Relaxed surfaces of Ru3Al2 (I4/mmm)

Miller indices refer to the conventional cell with roughly a = 3.0 Å, c = 15.4 Å. A slab's termination, or an adsorbate's site, needn't be the most stable one. Unless it was free, the lattice is the bulk crystal's, which may come from another functional.

A (110) slab (20 Al and 30 Ru atoms), relaxed in r2SCAN:
50
Lattice="4.1649 0 0 0 15.3745 0 0 0 22.7497" pbc="T T F"
Ru 2.082 0 7.121
Al 0 1.52 7.105
Al 2.082 6.167 7.105
Ru 0 7.687 7.121
Al 2.082 9.207 7.105
Al 0 13.855 7.105
Ru 2.082 3.048 7.408
Ru 0 4.639 7.408
Ru 0 10.735 7.408
Ru 2.082 12.326 7.408
Ru 0 0 9.241
Ru 2.082 7.687 9.241
Al 2.082 1.393 9.254
Al 0 6.294 9.254
Al 0 9.081 9.254
Al 2.082 13.981 9.254
Ru 0 3.032 9.361
Ru 2.082 4.656 9.361
Ru 2.082 10.719 9.361
Ru 0 12.343 9.361
Ru 2.082 0 11.375
Al 0 1.386 11.375
Ru 2.082 3.033 11.375
Ru 0 4.654 11.375
Al 2.082 6.301 11.375
Ru 0 7.687 11.375
Al 2.082 9.073 11.375
Ru 0 10.721 11.375
Ru 2.082 12.341 11.375
Al 0 13.989 11.375
Ru 0 3.032 13.389
Ru 2.082 4.656 13.389
Ru 2.082 10.719 13.389
Ru 0 12.343 13.389
Ru 0 0 13.509
Al 2.082 1.393 13.496
Al 0 6.294 13.496
Ru 2.082 7.687 13.509
Al 0 9.081 13.496
Al 2.082 13.981 13.496
Ru 2.082 3.048 15.342
Ru 0 4.639 15.342
Ru 0 10.735 15.342
Ru 2.082 12.326 15.342
Ru 2.082 0 15.628
Al 0 1.52 15.645
Al 2.082 6.167 15.645
Ru 0 7.687 15.628
Al 2.082 9.207 15.645
Al 0 13.855 15.645

A (110) slab with F added as an adsorbate (40 Al, 1 F and 60 Ru atoms, net moment 2.4 μB), relaxed in r2SCAN with the first 60 atoms held:
101
Lattice="8.3297 0 0 0 15.3745 0 0 0 22.7497" pbc="T T F"
Ru 2.082 0 5.871
Ru 6.247 0 5.871
Al 0 1.52 5.855
Al 4.165 1.52 5.855
Al 2.082 6.167 5.855
Al 6.247 6.167 5.855
Ru 0 7.687 5.871
Ru 4.165 7.687 5.871
Al 2.082 9.207 5.855
Al 6.247 9.207 5.855
Al 0 13.855 5.855
Al 4.165 13.855 5.855
Ru 2.082 3.048 6.158
Ru 6.247 3.048 6.158
Ru 0 4.639 6.158
Ru 4.165 4.639 6.158
Ru 0 10.735 6.158
Ru 4.165 10.735 6.158
Ru 2.082 12.326 6.158
Ru 6.247 12.326 6.158
Ru 0 0 7.991
Ru 4.165 0 7.991
Al 2.082 1.393 8.004
Al 6.247 1.393 8.004
Al 0 6.294 8.004
Al 4.165 6.294 8.004
Ru 2.082 7.687 7.991
Ru 6.247 7.687 7.991
Al 0 9.081 8.004
Al 4.165 9.081 8.004
Al 2.082 13.981 8.004
Al 6.247 13.981 8.004
Ru 0 3.032 8.111
Ru 4.165 3.032 8.111
Ru 2.082 4.656 8.111
Ru 6.247 4.656 8.111
Ru 2.082 10.719 8.111
Ru 6.247 10.719 8.111
Ru 0 12.343 8.111
Ru 4.165 12.343 8.111
Ru 2.082 0 10.125
Ru 6.247 0 10.125
Al 0 1.386 10.125
Al 4.165 1.386 10.125
Ru 2.082 3.033 10.125
Ru 6.247 3.033 10.125
Ru 0 4.654 10.125
Ru 4.165 4.654 10.125
Al 2.082 6.301 10.125
Al 6.247 6.301 10.125
Ru 0 7.687 10.125
Ru 4.165 7.687 10.125
Al 2.082 9.073 10.125
Al 6.247 9.073 10.125
Ru 0 10.721 10.125
Ru 4.165 10.721 10.125
Ru 2.082 12.341 10.125
Ru 6.247 12.341 10.125
Al 0 13.989 10.125
Al 4.165 13.989 10.125
Ru 0.001 3.037 12.144
Ru 4.168 3.021 12.126
Ru 2.085 4.656 12.145
Ru 6.246 4.655 12.128
Ru 2.083 10.71 12.117
Ru 6.251 10.715 12.124
Ru 0.005 12.355 12.121
Ru 4.166 12.352 12.126
Al 2.085 1.387 12.246
Al 6.248 1.382 12.243
Al 4.164 9.089 12.243
Al 2.084 13.981 12.245
Al 6.249 13.979 12.248
Ru 0.002 -0.001 12.259
Al 4.17 6.301 12.255
Al 8.324 6.294 12.251
Ru 2.081 7.67 12.299
Ru 6.249 7.698 12.25
Al 8.328 9.08 12.272
Ru 4.166 15.371 12.259
Ru 2.063 3.048 14.087
Ru 6.25 3.033 14.08
Ru 4.173 4.621 14.087
Ru 8.317 4.616 14.083
Ru 0.011 10.803 14.12
Ru 4.182 10.774 14.11
Ru 2.095 12.312 14.102
Ru 6.245 12.303 14.104
Al 2.076 9.241 14.339
Al 0.003 1.502 14.398
Al 4.158 1.522 14.39
Al 6.221 6.15 14.359
Ru 8.279 7.644 14.381
Ru 4.225 7.738 14.375
Al 6.298 9.219 14.378
Al 0.003 13.858 14.394
Al 4.167 13.854 14.397
Ru 2.087 15.364 14.382
Ru 6.246 15.364 14.382
Al 2.158 6.143 14.511
F 1.462 6.743 15.997

A (110) slab with F added as an adsorbate (40 Al, 1 F and 60 Ru atoms, net moment 1.5 μB), relaxed in r2SCAN with the first 60 atoms held:
101
Lattice="8.3297 0 0 0 15.3745 0 0 0 22.7497" pbc="T T F"
Ru 2.082 0 5.871
Ru 6.247 0 5.871
Al 0 1.52 5.855
Al 4.165 1.52 5.855
Al 2.082 6.167 5.855
Al 6.247 6.167 5.855
Ru 0 7.687 5.871
Ru 4.165 7.687 5.871
Al 2.082 9.207 5.855
Al 6.247 9.207 5.855
Al 0 13.855 5.855
Al 4.165 13.855 5.855
Ru 2.082 3.048 6.158
Ru 6.247 3.048 6.158
Ru 0 4.639 6.158
Ru 4.165 4.639 6.158
Ru 0 10.735 6.158
Ru 4.165 10.735 6.158
Ru 2.082 12.326 6.158
Ru 6.247 12.326 6.158
Ru 0 0 7.991
Ru 4.165 0 7.991
Al 2.082 1.393 8.004
Al 6.247 1.393 8.004
Al 0 6.294 8.004
Al 4.165 6.294 8.004
Ru 2.082 7.687 7.991
Ru 6.247 7.687 7.991
Al 0 9.081 8.004
Al 4.165 9.081 8.004
Al 2.082 13.981 8.004
Al 6.247 13.981 8.004
Ru 0 3.032 8.111
Ru 4.165 3.032 8.111
Ru 2.082 4.656 8.111
Ru 6.247 4.656 8.111
Ru 2.082 10.719 8.111
Ru 6.247 10.719 8.111
Ru 0 12.343 8.111
Ru 4.165 12.343 8.111
Ru 2.082 0 10.125
Ru 6.247 0 10.125
Al 0 1.386 10.125
Al 4.165 1.386 10.125
Ru 2.082 3.033 10.125
Ru 6.247 3.033 10.125
Ru 0 4.654 10.125
Ru 4.165 4.654 10.125
Al 2.082 6.301 10.125
Al 6.247 6.301 10.125
Ru 0 7.687 10.125
Ru 4.165 7.687 10.125
Al 2.082 9.073 10.125
Al 6.247 9.073 10.125
Ru 0 10.721 10.125
Ru 4.165 10.721 10.125
Ru 2.082 12.341 10.125
Ru 6.247 12.341 10.125
Al 0 13.989 10.125
Al 4.165 13.989 10.125
Ru 0.008 3.043 12.148
Ru 4.174 3.021 12.125
Ru 6.256 4.665 12.122
Ru 2.082 10.709 12.127
Ru 6.25 10.715 12.119
Ru 0.003 12.354 12.12
Ru 4.166 12.351 12.127
Al 2.086 1.384 12.239
Al 6.252 1.387 12.249
Ru 2.089 4.664 12.151
Ru 6.249 7.703 12.247
Al 4.16 9.091 12.236
Al 2.085 13.975 12.245
Al 4.175 6.304 12.254
Al 8.327 6.287 12.251
Ru 2.078 7.672 12.293
Al 0 9.083 12.264
Al 6.25 13.978 12.254
Ru 0.003 15.37 12.259
Ru 4.168 15.369 12.259
Ru 2.076 3.019 14.069
Ru 6.269 3.056 14.096
Ru 4.173 4.607 14.087
Ru 8.315 4.621 14.122
Ru 0.017 10.79 14.117
Ru 4.169 10.766 14.106
Ru 2.097 12.305 14.106
Ru 6.24 12.293 14.108
Al 0.01 1.504 14.394
Al 4.164 1.51 14.387
Al 6.18 6.154 14.357
Ru 8.244 7.661 14.37
Ru 4.208 7.77 14.384
Al 2.059 9.202 14.378
Al 6.292 9.248 14.381
Al 0.002 13.85 14.389
Al 4.169 13.856 14.394
Ru 2.085 15.355 14.38
Ru 6.252 15.368 14.389
Al 2.241 6.198 14.472
F 1.143 5.945 15.822

A (110) slab with F added as an adsorbate (40 Al, 1 F and 60 Ru atoms, net moment 0.1 μB), relaxed in r2SCAN with the first 60 atoms held:
101
Lattice="8.3297 0 0 0 15.3745 0 0 0 22.7497" pbc="T T F"
Ru 2.082 0 5.871
Ru 6.247 0 5.871
Al 0 1.52 5.855
Al 4.165 1.52 5.855
Al 2.082 6.167 5.855
Al 6.247 6.167 5.855
Ru 0 7.687 5.871
Ru 4.165 7.687 5.871
Al 2.082 9.207 5.855
Al 6.247 9.207 5.855
Al 0 13.855 5.855
Al 4.165 13.855 5.855
Ru 2.082 3.048 6.158
Ru 6.247 3.048 6.158
Ru 0 4.639 6.158
Ru 4.165 4.639 6.158
Ru 0 10.735 6.158
Ru 4.165 10.735 6.158
Ru 2.082 12.326 6.158
Ru 6.247 12.326 6.158
Ru 0 0 7.991
Ru 4.165 0 7.991
Al 2.082 1.393 8.004
Al 6.247 1.393 8.004
Al 0 6.294 8.004
Al 4.165 6.294 8.004
Ru 2.082 7.687 7.991
Ru 6.247 7.687 7.991
Al 0 9.081 8.004
Al 4.165 9.081 8.004
Al 2.082 13.981 8.004
Al 6.247 13.981 8.004
Ru 0 3.032 8.111
Ru 4.165 3.032 8.111
Ru 2.082 4.656 8.111
Ru 6.247 4.656 8.111
Ru 2.082 10.719 8.111
Ru 6.247 10.719 8.111
Ru 0 12.343 8.111
Ru 4.165 12.343 8.111
Ru 2.082 0 10.125
Ru 6.247 0 10.125
Al 0 1.386 10.125
Al 4.165 1.386 10.125
Ru 2.082 3.033 10.125
Ru 6.247 3.033 10.125
Ru 0 4.654 10.125
Ru 4.165 4.654 10.125
Al 2.082 6.301 10.125
Al 6.247 6.301 10.125
Ru 0 7.687 10.125
Ru 4.165 7.687 10.125
Al 2.082 9.073 10.125
Al 6.247 9.073 10.125
Ru 0 10.721 10.125
Ru 4.165 10.721 10.125
Ru 2.082 12.341 10.125
Ru 6.247 12.341 10.125
Al 0 13.989 10.125
Al 4.165 13.989 10.125
Ru 0.001 3.031 12.143
Ru 4.164 3.031 12.143
Ru 2.082 4.654 12.143
Ru 6.247 4.651 12.132
Ru 2.082 10.721 12.142
Ru 6.247 10.724 12.132
Ru 0.001 12.343 12.143
Ru 4.164 12.343 12.143
Al 2.082 1.39 12.243
Al 6.247 1.391 12.248
Al 4.17 6.291 12.237
Al 8.324 6.291 12.237
Ru 6.247 7.686 12.247
Al 4.172 9.083 12.237
Al 8.323 9.083 12.237
Al 2.082 13.985 12.243
Al 6.247 13.985 12.248
Ru -0.001 0 12.258
Ru 4.165 0 12.258
Ru 2.082 7.689 12.297
Ru 2.082 3.04 14.088
Ru 6.247 3.058 14.088
Ru 0.012 4.643 14.095
Ru 4.153 4.643 14.095
Ru 0.011 10.731 14.094
Ru 4.154 10.731 14.094
Ru 2.082 12.334 14.088
Ru 6.247 12.317 14.088
Ru 4.26 7.686 14.342
Ru 8.234 7.686 14.342
Ru 2.082 0 14.377
Ru 6.247 0.001 14.383
Al 0 1.52 14.394
Al 4.165 1.52 14.394
Al 6.247 6.132 14.376
Al 2.082 6.195 14.423
Al 2.082 9.178 14.434
Al 6.247 9.245 14.378
Al 0 13.857 14.395
Al 4.165 13.857 14.395
F 2.082 7.726 15.745
